Relaxed crystal structures

Ti4CrBeTe2 (I4/mcm), relaxed in r2SCAN:
{"group": "I4/mcm", "cell": {"a": 10.255, "c": 5.06}, "sites": [["Cr", "4b", 0, 0.5, 0.25], ["Ti", "16k", 0.0719, 0.2026, 0], ["Te", "8h", 0.1628, 0.6628, 0], ["Be", "4a", 0, 0, 0.25]]}

PtCu2Te (I-4), relaxed in r2SCAN:
{"group": "I-4", "cell": {"a": 9.829, "c": 5.665}, "sites": [["Cu", "8g", 0.0636, 0.1085, 0.1661], ["Pt", "8g", 0.3089, 0.078, 1.0138], ["Cu", "8g", 0.1198, 0.1882, 0.7453], ["Te", "8g", 0.3126, 0.062, 0.512]]}

PtCu2Te (F-43m), no spin, relaxed in r2SCAN:
{"group": "F-43m", "cell": {"a": 6.348}, "sites": [["Te", "4a", 0, 0, 0], ["Cu", "4b", 0.5, 0.5, 0.5], ["Pt", "4c", 0.25, 0.25, 0.25], ["Cu", "4d", 0.75, 0.75, 0.75]]}

Ti3Te (I4/mcm), relaxed in r2SCAN:
{"group": "I4/mcm", "cell": {"a": 10.444, "c": 5.306}, "sites": [["Ti", "4b", 0, 0.5, 0.25], ["Ti", "16k", 0.0754, 0.217, 0], ["Te", "8h", 0.1623, 0.6623, 0], ["Ti", "4a", 0, 0, 0.25]]}
